Relaxed structures from a DFT study of Si on Zr's site in HfZrO4 (P-1)

They can include metastable forms and reference structures, such as a clean host or a free molecule. Learned potentials proposed many of the starting structures, and made any amorphous part.

A periodic cell (Hf12O48SiZr11, charge +1, net moment 1 μB), relaxed in HSE06:
72
Lattice="-6.0065 5.1987 -5.2178 -6.0416 -5.2094 -5.2139 -3.3502 0.0228 10.493" pbc="T T T"
O -8.499 -0.83 -6.948
Si -9.707 0.254 -6.738
Hf -7.331 -2.447 -6.288
Hf -7.326 2.809 -6.315
O -9.143 1.605 -5.984
O -10.807 -0.506 -5.706
O -6.275 -3.962 -5.124
O -6.262 1.237 -5.115
O -11.538 1.425 -4.917
O -8.107 3.451 -4.462
O -8.09 -1.759 -4.41
Hf -9.74 -2.908 -4.065
Hf -4.753 -2.863 -4.064
Hf -9.784 2.414 -4.057
Zr -6.912 -0.238 -3.696
Zr -6.845 4.961 -3.655
Zr -12.068 -0.186 -3.635
O -8.621 0.892 -3.381
O -10.489 -1.364 -2.812
O -5.431 3.707 -2.802
O -5.325 -1.34 -2.717
O -5.986 -3.797 -2.556
O -5.821 1.257 -2.474
O -10.932 1.333 -2.412
O -12.797 -0.918 -1.796
O -7.688 -0.91 -1.829
O -2.524 -0.916 -1.807
O -7.696 4.275 -1.828
Zr -14.502 0.206 -1.453
Zr -9.355 0.215 -1.499
Zr -4.236 0.216 -1.506
Hf -6.465 2.82 -1.161
Hf -6.491 -2.395 -1.134
O -8.218 -3.499 -0.77
O -8.155 1.732 -0.793
O -3.045 1.755 -0.8
O -10.057 -1.283 -0.124
O -4.919 -1.238 -0.099
O -5.324 1.388 0.134
O -10.448 1.254 0.194
O -7.074 3.509 0.739
O -12.366 -1.702 0.848
O -7.249 -1.704 0.797
Hf -8.949 -2.826 1.102
Hf -8.878 2.398 1.112
Zr -11.138 -0.23 1.531
Zr -6.032 -0.229 1.537
O -2.632 0.816 1.823
O -7.741 -4.276 1.903
O -7.724 0.899 1.85
O -12.973 0.788 2.149
O -4.479 -1.352 2.526
O -9.641 -1.342 2.508
O -9.542 3.852 2.521
O -10.059 -3.871 2.783
O -10.064 1.343 2.773
O -4.919 1.319 2.774
O -6.804 -0.941 3.429
Zr -8.484 0.216 3.744
Zr -3.366 0.196 3.745
Hf -5.577 2.801 4.147
Hf -5.61 -2.406 4.213
O -7.279 1.699 4.457
O -7.234 -3.61 4.62
O -4.02 -1.292 5.144
O -9.131 3.923 5.12
O -9.118 -1.296 5.153
O -4.484 1.257 5.387
O -6.328 -1.779 6.117
Hf -8.035 2.363 6.351
Zr -5.145 -0.235 6.789
O -6.837 0.885 7.091

A periodic cell (Hf12O48SiZr11, charge +4), relaxed in DD-RSH-CAM:
72
Lattice="-6.0065 5.1987 -5.2178 -6.0416 -5.2094 -5.2139 -3.3502 0.0228 10.493" pbc="T T T"
O -10.951 -1.264 -8.003
O -9.82 -0.485 -7.566
Si -10.541 0.528 -6.318
Hf -7.416 2.716 -6.312
Hf -7.252 -2.583 -6.209
O -9.197 1.48 -6.025
O -11.011 -0.892 -5.449
O -6.248 1.205 -5.146
O -6.224 -3.921 -5.035
O -11.388 1.388 -5.015
O -8.144 -1.579 -4.592
O -8.139 3.491 -4.473
Hf -9.734 -2.799 -4.07
Hf -4.724 -2.649 -4.04
Hf -9.82 2.436 -4.042
Zr -6.969 -0.168 -3.686
Zr -12.064 -0.177 -3.615
O -8.593 0.976 -3.331
O -10.489 -1.341 -2.745
O -5.413 -1.289 -2.667
O -5.762 1.46 -2.489
O -10.907 1.379 -2.425
O -5.523 -3.887 -2.267
O -7.743 -0.948 -1.877
O -7.516 4.275 -1.897
O -12.789 -0.959 -1.758
O -2.576 -0.972 -1.815
Zr -9.34 0.244 -1.487
Zr -4.215 0.249 -1.494
Zr -14.494 0.04 -1.421
Hf -6.508 -2.302 -0.996
Hf -6.425 2.826 -0.975
O -3.005 1.748 -0.786
O -8.102 1.697 -0.701
O -8.112 -3.547 -0.644
O -10.042 -1.243 -0.06
O -4.942 -1.186 -0.054
O -10.438 1.275 0.145
O -5.286 1.401 0.198
O -13.053 0.798 0.675
O -12.278 -1.819 0.844
O -7.292 -1.618 0.812
O -7.191 3.531 0.84
Hf -8.883 2.371 1.148
Hf -8.929 -2.839 1.182
Zr -11.181 -0.214 1.396
Zr -0.886 -0.261 1.506
Zr -6.02 -0.187 1.592
O -7.726 0.907 1.936
O -2.453 0.988 1.878
O -7.693 -4.225 2.031
O -9.91 -1.375 2.644
O -4.426 -1.304 2.559
O -9.565 3.793 2.604
O -10.159 1.263 2.746
O -10.018 -3.973 2.844
O -4.8 1.313 2.799
O -6.826 -1.01 3.42
Zr -8.493 0.198 3.744
Zr -3.253 0.234 3.766
Hf -5.468 -2.322 4.183
Hf -5.52 2.764 4.164
O -7.231 1.628 4.48
O -7.133 -3.667 4.658
O -9.062 -1.332 5.193
O -3.969 -1.26 5.159
O -9.187 3.855 5.198
O -4.398 1.264 5.418
O -6.288 -1.777 6.098
Hf -7.944 2.31 6.306
Zr -5.11 -0.228 6.829
O -6.82 0.833 7.11

A periodic cell (Hf12O48SiZr11, charge +3, net moment 1 μB), relaxed in DD-RSH-CAM:
72
Lattice="-6.0065 5.1987 -5.2178 -6.0416 -5.2094 -5.2139 -3.3502 0.0228 10.493" pbc="T T T"
O -9.236 -0.265 -7.341
Si -10.448 0.514 -6.322
Hf -7.389 2.737 -6.321
Hf -7.256 -2.566 -6.212
O -9.182 1.566 -5.967
O -10.95 -0.903 -5.52
O -6.262 1.209 -5.117
O -6.234 -3.92 -5.038
O -11.365 1.371 -5.014
O -8.144 -1.593 -4.587
O -8.146 3.494 -4.483
Hf -9.742 -2.8 -4.075
Hf -4.725 -2.69 -4.053
Hf -9.813 2.439 -4.023
Zr -6.95 -0.199 -3.664
Zr -6.887 4.877 -3.689
Zr -12.059 -0.188 -3.645
O -8.587 0.96 -3.33
O -10.493 -1.324 -2.764
O -5.472 3.693 -2.835
O -5.416 -1.381 -2.656
O -5.78 1.254 -2.437
O -10.899 1.389 -2.42
O -5.42 -3.967 -2.284
O -7.747 -0.977 -1.865
O -7.683 4.278 -1.856
O -12.792 -0.953 -1.777
O -2.559 -0.976 -1.83
Zr -9.334 0.242 -1.489
Zr -4.212 0.226 -1.475
Zr -14.497 0.053 -1.435
Hf -6.414 2.854 -1.112
Hf -6.499 -2.328 -0.987
O -3 1.74 -0.793
O -8.102 1.7 -0.736
O -8.108 -3.545 -0.629
O -10.055 -1.249 -0.064
O -4.941 -1.201 -0.05
O -10.423 1.29 0.15
O -5.284 1.399 0.184
O -13.05 0.773 0.627
O -7.284 -1.613 0.808
O -7.155 3.546 0.78
O -12.331 -1.778 0.912
Hf -8.846 2.4 1.107
Hf -8.925 -2.833 1.186
Zr -11.143 -0.196 1.425
Zr -6.022 -0.161 1.578
O -7.729 0.923 1.929
O -2.479 1.022 1.911
O -7.681 -4.222 2.012
O -4.457 -1.284 2.549
O -9.845 -1.375 2.632
O -9.552 3.815 2.555
O -10.018 -3.96 2.837
O -10.135 1.281 2.758
O -4.863 1.343 2.804
O -6.827 -0.986 3.431
Zr -8.484 0.22 3.76
Zr -3.287 0.267 3.758
Hf -5.47 -2.312 4.178
Hf -5.561 2.777 4.194
O -7.261 1.664 4.494
O -7.136 -3.657 4.632
O -9.191 3.865 5.12
O -9.061 -1.326 5.204
O -3.996 -1.241 5.153
O -4.419 1.291 5.429
O -6.298 -1.786 6.097
Hf -8.022 2.332 6.373
Zr -5.127 -0.221 6.821
O -6.833 0.843 7.119

A periodic cell (Hf12O48SiZr11, charge +2), relaxed in DD-RSH-CAM:
72
Lattice="-6.0065 5.1987 -5.2178 -6.0416 -5.2094 -5.2139 -3.3502 0.0228 10.493" pbc="T T T"
Si -10.266 0.865 -6.724
O -9.925 -0.706 -6.316
Hf -7.246 -2.574 -6.181
O -9.132 1.85 -6.073
O -10.85 -1.318 -5.442
O -11.24 1.225 -5.173
O -6.241 1.245 -5.138
O -6.209 -3.938 -5.036
O -8.096 -1.693 -4.501
O -8.112 3.511 -4.497
Hf -9.777 -2.856 -4.096
Hf -9.79 2.417 -4.102
Zr -12.032 -0.188 -3.708
Zr -6.894 -0.23 -3.711
Zr -6.907 4.891 -3.697
O -8.58 0.927 -3.402
O -5.556 3.647 -2.867
O -10.471 -1.339 -2.771
O -5.348 -1.376 -2.717
O -5.778 1.215 -2.474
O -10.917 1.356 -2.492
O -5.642 -3.854 -2.343
O -7.701 -0.936 -1.871
O -2.49 -0.884 -1.861
O -12.761 -0.925 -1.848
O -7.697 4.27 -1.839
Zr -14.409 0.179 -1.475
Zr -9.354 0.216 -1.546
Zr -4.206 0.198 -1.512
Hf -6.471 2.764 -1.182
Hf -6.523 -2.333 -1.041
O -8.151 1.684 -0.78
O -2.982 1.703 -0.786
O -8.163 -3.52 -0.686
O -10.037 -1.259 -0.098
O -4.95 -1.263 -0.093
O -10.451 1.281 0.13
O -5.299 1.287 0.139
O -7.099 3.497 0.736
O -7.281 -1.656 0.8
O -12.385 -1.633 0.84
Hf -8.949 -2.814 1.132
Hf -8.853 2.414 1.086
Zr -11.168 -0.113 1.446
Zr -6.026 -0.196 1.54
O -7.665 -4.25 1.881
O -7.73 0.907 1.871
O -2.523 0.946 1.887
O -12.819 0.865 2.207
O -4.475 -1.32 2.502
O -9.526 3.866 2.487
O -9.976 -1.3 2.651
O -10.048 1.357 2.745
O -9.952 -3.882 2.805
O -4.883 1.345 2.769
O -6.835 -0.954 3.398
Zr -8.471 0.246 3.744
Zr -3.321 0.225 3.731
Hf -5.574 -2.371 4.15
Hf -10.65 2.861 4.121
Hf -5.548 2.817 4.153
O -7.249 1.702 4.461
O -7.187 -3.606 4.61
O -4.01 -1.264 5.108
O -9.124 3.945 5.076
O -9.064 -1.303 5.167
O -4.447 1.301 5.4
O -6.293 -1.72 6.054
Hf -8.01 2.37 6.338
Hf -7.977 -2.779 6.391
Zr -5.114 -0.204 6.774
O -6.801 0.917 7.102

A periodic cell (Hf12O48SiZr11, charge +1, net moment 1 μB), relaxed in DD-RSH-CAM:
72
Lattice="-6.0065 5.1987 -5.2178 -6.0416 -5.2094 -5.2139 -3.3502 0.0228 10.493" pbc="T T T"
O -8.725 -0.842 -7.026
Si -10.054 0.291 -6.846
Hf -7.423 -2.341 -6.303
Hf -7.374 2.776 -6.346
O -9.284 1.537 -5.966
O -10.946 -0.696 -5.632
O -6.262 1.251 -5.1
O -6.23 -3.944 -4.972
O -8.139 -1.682 -4.45
O -8.142 3.479 -4.505
Hf -9.769 2.384 -4.056
Hf -9.735 -2.882 -4.039
Zr -6.921 -0.232 -3.69
Zr -6.872 4.902 -3.695
Zr -12.081 -0.225 -3.644
O -8.58 0.938 -3.33
O -10.52 -1.371 -2.786
O -5.399 3.752 -2.835
O -5.409 -1.414 -2.745
O -5.782 1.285 -2.454
O -10.898 1.329 -2.403
O -5.56 -4.017 -2.186
O -2.587 -0.982 -1.862
O -7.706 4.224 -1.88
O -12.832 -0.943 -1.818
O -7.712 -0.947 -1.847
Zr -9.326 0.24 -1.462
Zr -4.224 0.233 -1.496
Zr -14.505 0.225 -1.432
Hf -6.487 -2.379 -1.087
Hf -6.398 2.888 -1.124
O -8.176 -3.528 -0.719
O -8.115 1.708 -0.743
O -2.999 1.672 -0.73
O -10.057 -1.279 -0.118
O -4.954 -1.201 -0.12
O -10.451 1.276 0.198
O -5.301 1.411 0.17
O -5.609 -3.691 0.416
O -7.143 3.531 0.744
O -12.383 -1.69 0.8
O -7.258 -1.672 0.78
Hf -8.949 -2.816 1.135
Hf -8.881 2.392 1.106
Zr -11.181 -0.216 1.548
Zr -6.032 -0.198 1.54
O -7.747 -4.267 1.931
O -7.712 0.923 1.881
O -2.51 0.929 1.911
O -12.867 0.873 2.045
O -9.706 -1.333 2.528
O -4.48 -1.342 2.499
O -9.596 3.851 2.514
O -10.052 1.331 2.793
O -4.867 1.309 2.796
O -10.055 -3.856 2.851
O -6.814 -0.953 3.382
Zr -8.474 0.221 3.747
Zr -3.329 0.207 3.757
Hf -5.595 -2.388 4.178
Hf -5.572 2.817 4.153
O -7.253 1.662 4.489
O -7.241 -3.573 4.58
O -9.166 -1.268 5.128
O -4.025 -1.276 5.127
O -9.186 3.914 5.087
O -4.45 1.273 5.415
O -6.351 -1.697 6.036
Hf -8.023 2.362 6.341
Hf -8.016 -2.833 6.419
Zr -5.141 -0.222 6.791
O -6.815 0.919 7.13

A periodic cell (Hf12O48SiZr11), relaxed in DD-RSH-CAM:
72
Lattice="-6.0065 5.1987 -5.2178 -6.0416 -5.2094 -5.2139 -3.3502 0.0228 10.493" pbc="T T T"
O -9.645 0.726 -8.281
O -8.494 -0.898 -6.985
Si -9.723 0.131 -6.685
Hf -7.315 -2.46 -6.287
Hf -7.358 2.784 -6.316
O -9.134 1.469 -5.928
O -10.775 -0.782 -5.732
O -6.255 -3.971 -5.127
O -6.244 1.223 -5.1
O -11.535 1.544 -4.837
O -8.155 3.461 -4.512
O -8.093 -1.736 -4.439
Hf -9.762 -2.86 -4.087
Hf -9.839 2.384 -4.054
Hf -4.751 -2.895 -4.035
Zr -6.918 -0.251 -3.672
Zr -12.027 -0.105 -3.716
O -8.594 0.913 -3.337
O -5.492 3.712 -2.885
O -10.501 -1.335 -2.831
O -5.324 -1.348 -2.71
O -6.023 -3.793 -2.573
O -5.784 1.28 -2.466
O -10.889 1.329 -2.362
O -12.81 -0.925 -1.854
O -7.723 4.263 -1.869
O -2.547 -0.962 -1.847
O -7.68 -0.944 -1.841
Zr -14.479 0.194 -1.471
Zr -9.3 0.233 -1.473
Zr -4.229 0.222 -1.505
Hf -6.404 2.894 -1.166
Hf -6.452 -2.438 -1.071
O -8.105 1.733 -0.754
O -2.999 1.7 -0.775
O -8.194 -3.529 -0.731
O -10.081 -1.274 -0.135
O -4.929 -1.188 -0.101
O -5.319 1.407 0.137
O -10.42 1.266 0.226
O -7.088 3.587 0.703
O -12.39 -1.671 0.811
O -7.327 -1.594 0.767
Hf -8.938 -2.816 1.101
Hf -8.844 2.419 1.098
Zr -11.151 -0.228 1.54
Zr -6.052 -0.216 1.527
Zr -0.898 -0.238 1.523
O -2.648 0.863 1.839
O -7.721 -4.229 1.931
O -7.704 0.958 1.9
O -9.647 -1.342 2.499
O -4.517 -1.343 2.517
O -9.562 3.854 2.495
O -10.043 -3.879 2.786
O -10.061 1.325 2.795
O -4.914 1.343 2.778
O -6.826 -0.958 3.416
Zr -3.37 0.214 3.735
Zr -8.482 0.217 3.753
Hf -5.589 2.834 4.123
Hf -5.621 -2.408 4.217
O -7.267 1.687 4.475
O -7.213 -3.647 4.661
O -4.043 -1.282 5.122
O -9.164 3.904 5.07
O -9.119 -1.314 5.155
O -4.471 1.269 5.388
O -6.339 -1.774 6.102
Hf -8.033 2.359 6.336
Zr -5.149 -0.237 6.778
O -6.814 0.907 7.102

A periodic cell (Hf12O48SiZr11, charge -1, net moment 1 μB), relaxed in DD-RSH-CAM:
72
Lattice="-6.0065 5.1987 -5.2178 -6.0416 -5.2094 -5.2139 -3.3502 0.0228 10.493" pbc="T T T"
O -8.499 -0.778 -6.999
Si -9.661 0.393 -6.902
Hf -7.381 -2.428 -6.278
Hf -7.323 2.84 -6.293
O -9.045 1.633 -6.005
O -6.285 -3.942 -5.155
O -11.018 -1.403 -5.155
O -6.241 1.255 -5.076
O -11.491 1.394 -4.898
O -8.136 3.47 -4.469
O -8.115 -1.739 -4.417
Hf -9.871 -2.799 -4.102
Hf -4.766 -2.823 -4.116
Hf -9.853 2.362 -4.086
Zr -12.021 -0.226 -3.689
Zr -6.929 -0.239 -3.663
O -8.616 0.886 -3.36
O -5.478 3.738 -2.792
O -5.319 -1.324 -2.719
O -5.973 -3.759 -2.629
O -10.47 -1.347 -2.643
O -10.896 1.328 -2.383
O -5.797 1.292 -2.445
O -12.814 -0.928 -1.8
O -7.651 -0.935 -1.811
O -2.539 -0.918 -1.829
O -7.701 4.293 -1.812
Zr -14.493 0.224 -1.48
Zr -9.316 0.214 -1.474
Zr -4.252 0.202 -1.489
Hf -6.44 -2.477 -1.069
Hf -6.426 2.867 -1.063
O -3.059 1.737 -0.792
O -8.197 -3.521 -0.738
O -8.144 1.698 -0.725
O -10.043 -1.271 -0.07
O -4.909 -1.297 -0.113
O -5.356 1.216 0.154
O -10.471 1.265 0.197
O -7.286 -1.664 0.794
O -7.306 3.581 0.784
O -12.369 -1.668 0.861
Hf -8.928 -2.838 1.125
Hf -8.904 2.409 1.121
Zr -11.087 -0.229 1.522
Zr -6.057 -0.243 1.528
Zr -0.899 -0.218 1.567
O -2.66 0.854 1.837
O -7.74 -4.274 1.91
O -7.729 0.921 1.894
O -12.812 0.957 2.017
O -4.512 -1.36 2.509
O -9.626 -1.347 2.535
O -9.595 3.876 2.529
O -10.07 -3.852 2.78
O -10.03 1.355 2.803
O -4.946 1.352 2.778
O -6.817 -0.932 3.432
Zr -3.361 0.223 3.717
Zr -8.467 0.243 3.769
Hf -5.607 -2.393 4.194
Hf -5.574 2.828 4.178
O -7.274 1.711 4.502
O -7.263 -3.56 4.572
O -4.063 -1.273 5.123
O -9.134 3.948 5.127
O -9.157 -1.278 5.162
O -4.472 1.28 5.389
O -6.367 -1.703 6.061
Hf -8.052 2.393 6.392
Zr -5.168 -0.214 6.78
O -6.834 0.922 7.116

A periodic cell (Hf12O48SiZr11, charge -2), relaxed in DD-RSH-CAM:
72
Lattice="-6.0065 5.1987 -5.2178 -6.0416 -5.2094 -5.2139 -3.3502 0.0228 10.493" pbc="T T T"
O -8.399 -0.748 -7.006
Si -9.768 0.345 -6.824
Hf -7.379 -2.402 -6.289
Hf -7.332 2.835 -6.293
O -8.996 1.668 -5.988
O -6.272 -3.958 -5.184
O -11.078 -1.47 -5.08
O -6.233 1.246 -5.074
O -11.522 1.418 -4.844
O -8.137 3.496 -4.467
O -8.121 -1.739 -4.415
Hf -9.868 -2.809 -4.094
Hf -9.829 2.347 -4.108
Zr -6.916 -0.256 -3.661
Zr -12.027 -0.227 -3.676
O -8.599 0.881 -3.346
O -5.544 3.685 -2.82
O -6.07 -3.712 -2.696
O -5.293 -1.331 -2.716
O -10.454 -1.346 -2.622
O -10.88 1.312 -2.368
O -5.796 1.264 -2.437
O -12.817 -0.929 -1.802
O -7.64 -0.944 -1.809
O -2.526 -0.898 -1.83
O -7.706 4.301 -1.806
Zr -14.509 0.228 -1.486
Zr -9.316 0.203 -1.461
Zr -4.247 0.198 -1.485
Hf -6.429 -2.492 -1.078
Hf -6.441 2.861 -1.065
O -3.066 1.757 -0.801
O -8.201 -3.516 -0.745
O -8.134 1.69 -0.719
O -10.052 -1.267 -0.059
O -4.899 -1.309 -0.119
O -5.349 1.188 0.152
O -10.462 1.278 0.199
O -7.288 -1.652 0.781
O -7.351 3.614 0.774
O -12.379 -1.67 0.866
Hf -8.929 -2.821 1.123
Hf -8.906 2.407 1.128
Zr -6.046 -0.256 1.523
Zr -11.124 -0.206 1.558
Zr -0.899 -0.217 1.555
O -2.683 0.827 1.826
O -7.752 -4.27 1.91
O -7.707 0.928 1.89
O -12.788 0.988 2.006
O -4.507 -1.371 2.505
O -9.565 -1.336 2.524
O -9.599 3.891 2.515
O -10.081 -3.834 2.767
O -9.997 1.375 2.8
O -4.949 1.358 2.781
O -6.804 -0.931 3.427
Zr -3.36 0.223 3.714
Zr -8.466 0.233 3.758
Hf -5.596 -2.398 4.188
Hf -5.571 2.834 4.186
O -7.266 1.705 4.496
O -7.26 -3.555 4.552
O -4.064 -1.267 5.115
O -9.124 3.944 5.116
O -9.153 -1.278 5.165
O -4.473 1.285 5.386
O -6.365 -1.686 6.047
Hf -8.095 -2.828 6.38
Hf -8.058 2.382 6.383
Zr -5.169 -0.21 6.774
O -6.835 0.923 7.113

A periodic cell (Hf12O48SiZr11, charge +1, net moment 1 μB), relaxed in DD-RSH-CAM:
72
Lattice="-6.0065 5.1987 -5.2178 -6.0416 -5.2094 -5.2139 -3.3502 0.0228 10.493" pbc="T T T"
O -9.623 0.773 -8.3
O -8.493 -0.839 -6.953
Si -9.684 0.245 -6.702
Hf -7.332 -2.45 -6.285
Hf -7.324 2.81 -6.32
O -9.114 1.585 -5.955
O -10.803 -0.49 -5.719
O -6.258 -3.96 -5.129
O -6.248 1.236 -5.11
O -11.544 1.437 -4.911
O -8.118 3.472 -4.481
O -8.094 -1.75 -4.42
Hf -9.731 -2.914 -4.056
Hf -4.751 -2.866 -4.057
Hf -9.77 2.42 -4.059
Zr -6.918 -0.235 -3.697
Zr -12.069 -0.188 -3.639
O -8.601 0.919 -3.354
O -10.503 -1.365 -2.819
O -5.475 3.69 -2.824
O -5.342 -1.332 -2.723
O -6.011 -3.778 -2.578
O -5.807 1.253 -2.466
O -10.914 1.33 -2.405
O -12.805 -0.935 -1.823
O -7.705 -0.924 -1.847
O -2.535 -0.939 -1.832
O -7.717 4.254 -1.849
Zr -14.498 0.208 -1.453
Zr -9.354 0.218 -1.496
Zr -4.229 0.213 -1.505
Hf -6.479 2.819 -1.17
Hf -6.506 -2.387 -1.141
O -8.213 -3.515 -0.755
O -8.151 1.713 -0.772
O -3.022 1.722 -0.776
O -10.07 -1.283 -0.128
O -4.932 -1.238 -0.109
O -5.31 1.39 0.135
O -10.44 1.255 0.204
O -7.073 3.524 0.721
O -12.374 -1.69 0.837
O -7.261 -1.681 0.778
Hf -8.939 -2.826 1.106
Hf -8.874 2.396 1.111
Zr -11.147 -0.231 1.533
Zr -6.04 -0.228 1.531
Zr -0.847 -0.23 1.561
O -2.623 0.825 1.847
O -7.721 -4.258 1.925
O -7.712 0.916 1.868
O -4.492 -1.35 2.514
O -9.655 -1.343 2.498
O -9.557 3.853 2.51
O -10.041 -3.873 2.786
O -10.044 1.343 2.778
O -4.905 1.32 2.784
O -6.814 -0.958 3.405
Zr -8.476 0.215 3.742
Zr -3.364 0.195 3.747
Hf -5.58 2.798 4.148
Hf -5.619 -2.408 4.211
O -7.267 1.68 4.474
O -7.225 -3.627 4.641
O -9.127 -1.298 5.148
O -4.034 -1.295 5.135
O -9.14 3.924 5.104
O -4.472 1.26 5.393
O -6.343 -1.755 6.092
Hf -8.033 2.36 6.351
Zr -5.153 -0.234 6.788
O -6.823 0.904 7.115
